Relaxed structures: Fm-3m YP(100) on Fm-3m LiI(100)

9 cells of YP(100) on 8 of LiI(100), with [01-1] along [001]; the film is strained by −0.7% and −0.7% in the plane and +0.4% along its normal. The learned potential PET-MAD placed the film on the substrate, for up to three pairs of terminations. DFT then relaxed up to 6 Å on each side of the interface, with the rest of the substrate held and the rest of the film rigid, and the same atoms of each slab alone.

The interface (56 I, 56 Li, 45 P and 45 Y atoms), relaxed in r2SCAN+rVV10:
202
Lattice="8.443 8.443 0 -8.443 8.443 0 0 0 46.08" pbc="T T F"
I -2.106 2.107 6.619
I -6.327 6.328 6.619
I -2.106 6.328 6.619
I 2.116 6.328 6.619
I -6.327 10.55 6.619
I -2.106 10.55 6.619
I 2.116 10.55 6.619
I -2.106 14.771 6.619
Li -4.216 4.223 6.885
Li 0.005 4.223 6.885
Li -8.438 8.444 6.885
Li -4.216 8.444 6.885
Li 0.005 8.444 6.885
Li 4.227 8.444 6.885
Li -4.216 12.666 6.885
Li 0.005 12.666 6.885
Li -2.097 2.118 9.548
Li -6.319 6.339 9.548
Li -2.097 6.339 9.548
Li 2.124 6.339 9.548
Li -6.319 10.561 9.548
Li -2.097 10.561 9.548
Li 2.124 10.561 9.548
Li -2.097 14.782 9.548
I -4.218 4.219 9.68
I 0.003 4.219 9.68
I -8.44 8.441 9.68
I -4.218 8.441 9.68
I 0.003 8.441 9.68
I 4.225 8.441 9.68
I -4.218 12.662 9.68
I 0.003 12.662 9.68
Li 0 0 12.598
I -2.111 2.111 12.598
I 2.111 2.111 12.598
Li -4.222 4.221 12.598
Li 0 4.221 12.598
Li 4.221 4.221 12.598
I -6.332 6.332 12.598
I -2.111 6.332 12.598
I 2.111 6.332 12.598
I 6.332 6.332 12.598
Li -4.221 8.443 12.598
Li 0 8.443 12.598
Li 4.221 8.443 12.598
I -2.111 10.554 12.598
I 2.111 10.554 12.598
Li 0 12.665 12.598
I 0 0 15.583
Li -2.111 2.111 15.583
Li 2.111 2.111 15.583
I -4.222 4.221 15.583
I 0 4.221 15.583
I 4.221 4.221 15.583
Li -6.332 6.332 15.583
Li -2.111 6.332 15.583
Li 2.111 6.332 15.583
Li 6.332 6.332 15.583
I -4.221 8.443 15.583
I 0 8.443 15.583
I 4.221 8.443 15.583
Li -2.111 10.554 15.583
Li 2.111 10.554 15.583
I 0 12.665 15.583
Li 0 0 18.568
I -2.111 2.111 18.568
I 2.111 2.111 18.568
Li -4.222 4.221 18.568
Li 0 4.221 18.568
Li 4.221 4.221 18.568
I -6.332 6.332 18.568
I -2.111 6.332 18.568
I 2.111 6.332 18.568
I 6.332 6.332 18.568
Li -4.221 8.443 18.568
Li 0 8.443 18.568
Li 4.221 8.443 18.568
I -2.111 10.554 18.568
I 2.111 10.554 18.568
Li 0 12.665 18.568
I -4.221 4.224 21.425
I -0.002 0.004 21.54
I 0.051 4.225 21.533
I -0.001 8.445 21.541
I 4.22 8.394 21.532
I -4.222 8.497 21.535
I -0.052 12.667 21.533
Li 2.071 2.072 21.561
Li -2.18 2.182 21.613
I 4.22 4.224 21.572
Li -6.264 6.266 21.615
Li -2.182 6.27 21.616
Li 2.068 6.378 21.552
Li 6.374 6.375 21.562
Li -2.071 10.517 21.568
Li 2.177 10.629 21.613
Li 4.187 4.26 24.296
Li 0.019 4.23 24.371
Li -8.437 8.441 24.409
Li 4.221 8.426 24.373
Li -4.224 8.484 24.383
Li 0.003 8.466 24.41
Li -0.038 12.67 24.383
I -2.149 2.151 24.475
I -6.299 6.299 24.472
I -2.153 6.298 24.476
I 2.149 10.599 24.472
I 2.071 2.079 24.682
I 2.067 6.38 24.684
I 6.367 6.375 24.68
I -2.072 10.518 24.682
Li -4.208 4.225 25.36
P -4.204 4.216 27.98
P -1.378 1.391 28.115
P 1.416 4.217 28.092
P -7.029 7.042 28.117
P -1.378 7.041 28.116
P 4.239 7.04 28.092
P -4.204 9.835 28.09
P 1.415 9.834 28.115
P -1.379 12.66 28.09
Y -1.378 4.216 28.213
Y -4.203 7.042 28.213
Y 1.431 7.025 28.168
Y 4.24 9.834 28.213
Y -7.012 9.851 28.168
Y -1.395 9.851 28.168
Y 1.414 12.659 28.212
Y -1.395 15.468 28.168
Y -4.203 12.659 28.254
Y -1.381 1.393 30.956
Y -4.204 4.216 30.957
P -1.399 4.216 30.963
Y 1.419 4.216 30.958
Y -7.027 7.039 30.957
P -4.204 7.021 30.963
Y -1.381 7.039 30.956
P 1.429 7.026 30.972
Y 4.239 7.037 30.957
P -7.014 9.85 30.971
Y -4.204 9.839 30.957
P -1.394 9.85 30.971
Y 1.416 9.836 30.956
P 4.239 9.855 30.963
P -4.203 12.659 30.972
Y -1.383 12.659 30.957
P 1.435 12.659 30.963
P -1.394 15.469 30.971
P -1.389 1.402 33.804
P -4.204 4.216 33.804
Y -1.389 4.216 33.804
P 1.425 4.216 33.804
P -7.018 7.031 33.804
Y -4.204 7.031 33.804
P -1.389 7.031 33.804
Y 1.425 7.031 33.804
P 4.239 7.031 33.804
Y -7.018 9.845 33.804
P -4.204 9.845 33.804
Y -1.389 9.845 33.804
P 1.425 9.845 33.804
Y 4.239 9.845 33.804
Y -4.204 12.659 33.804
P -1.389 12.659 33.804
Y 1.425 12.659 33.804
Y -1.389 15.474 33.804
P -1.39 4.219 36.626
P -4.204 7.033 36.626
P 1.424 7.033 36.626
P -7.019 9.848 36.626
P -1.39 9.848 36.626
P 4.239 9.848 36.626
P -4.204 12.662 36.626
P 1.424 12.662 36.626
P -1.39 15.476 36.626
Y -1.388 1.403 36.651
Y -4.203 4.217 36.651
Y 1.426 4.217 36.651
Y -7.017 7.032 36.651
Y -1.388 7.032 36.651
Y 4.24 7.032 36.651
Y -4.203 9.846 36.651
Y 1.426 9.846 36.651
Y -1.388 12.66 36.651
Y -1.387 4.218 39.383
Y -4.202 7.032 39.383
Y 1.427 7.032 39.383
Y -7.016 9.846 39.383
Y -1.388 9.846 39.383
Y 4.241 9.846 39.383
Y -4.202 12.661 39.383
Y 1.427 12.661 39.383
Y -1.387 15.475 39.383
P -1.386 1.404 39.505
P -4.201 4.219 39.505
P 1.428 4.219 39.505
P -7.015 7.033 39.505
P -1.386 7.033 39.505
P 4.242 7.033 39.505
P -4.201 9.848 39.505
P 1.428 9.848 39.505
P -1.386 12.662 39.505

The strained slab of Fm-3m YP(100) alone (45 P and 45 Y atoms), relaxed in r2SCAN+rVV10:
90
Lattice="8.443 8.443 0 -8.443 8.443 0 0 0 25.6" pbc="T T F"
P -1.388 1.403 7.099
P -4.203 4.217 7.099
P 1.426 4.216 7.099
P -7.017 7.03 7.099
P -1.389 7.03 7.099
P 4.24 7.031 7.098
P -4.203 9.845 7.099
P 1.426 9.845 7.098
P -1.389 12.659 7.099
Y -1.389 4.215 7.221
Y -4.204 7.029 7.221
Y 1.425 7.029 7.221
Y -7.017 9.844 7.22
Y -1.389 9.843 7.22
Y 4.24 9.844 7.22
Y -4.203 12.658 7.221
Y 1.425 12.659 7.22
Y -1.389 15.473 7.22
Y -1.39 1.401 9.951
Y -4.205 4.214 9.951
P -1.392 4.217 9.978
Y 1.424 4.215 9.951
Y -7.02 7.029 9.952
P -4.207 7.031 9.977
Y -1.391 7.029 9.952
P 1.422 7.031 9.977
Y 4.238 7.03 9.951
P -7.021 9.846 9.977
Y -4.205 9.844 9.951
P -1.392 9.845 9.977
Y 1.424 9.844 9.951
P 4.237 9.845 9.977
P -4.206 12.66 9.978
Y -1.391 12.658 9.951
P 1.423 12.66 9.978
P -1.392 15.474 9.977
P -1.39 1.4 12.802
P -4.204 4.214 12.802
Y -1.39 4.214 12.802
P 1.424 4.214 12.802
P -7.019 7.029 12.802
Y -4.204 7.029 12.802
P -1.39 7.029 12.802
Y 1.424 7.029 12.802
P 4.239 7.029 12.802
Y -7.019 9.843 12.802
P -4.204 9.843 12.802
Y -1.39 9.843 12.802
P 1.424 9.843 12.802
Y 4.239 9.843 12.802
Y -4.204 12.657 12.802
P -1.39 12.657 12.802
Y 1.424 12.657 12.802
Y -1.39 15.472 12.802
Y -1.389 1.401 15.649
Y -4.203 4.215 15.649
P -1.391 4.217 15.623
Y 1.425 4.215 15.649
Y -7.018 7.029 15.649
P -4.205 7.031 15.623
Y -1.389 7.029 15.649
P 1.424 7.031 15.623
Y 4.24 7.029 15.649
P -7.02 9.846 15.623
Y -4.203 9.844 15.649
P -1.391 9.846 15.623
Y 1.425 9.844 15.649
P 4.238 9.846 15.623
P -4.205 12.66 15.623
Y -1.389 12.658 15.649
P 1.424 12.66 15.623
P -1.391 15.474 15.623
Y -1.388 4.216 18.381
Y -4.203 7.03 18.381
Y 1.426 7.03 18.381
Y -7.017 9.844 18.381
Y -1.388 9.844 18.381
Y 4.24 9.844 18.381
Y -4.203 12.659 18.381
Y 1.426 12.659 18.381
Y -1.388 15.473 18.381
P -1.387 1.402 18.502
P -4.202 4.217 18.502
P 1.427 4.217 18.502
P -7.016 7.031 18.502
P -1.387 7.031 18.502
P 4.241 7.031 18.502
P -4.202 9.845 18.502
P 1.427 9.845 18.502
P -1.387 12.66 18.502
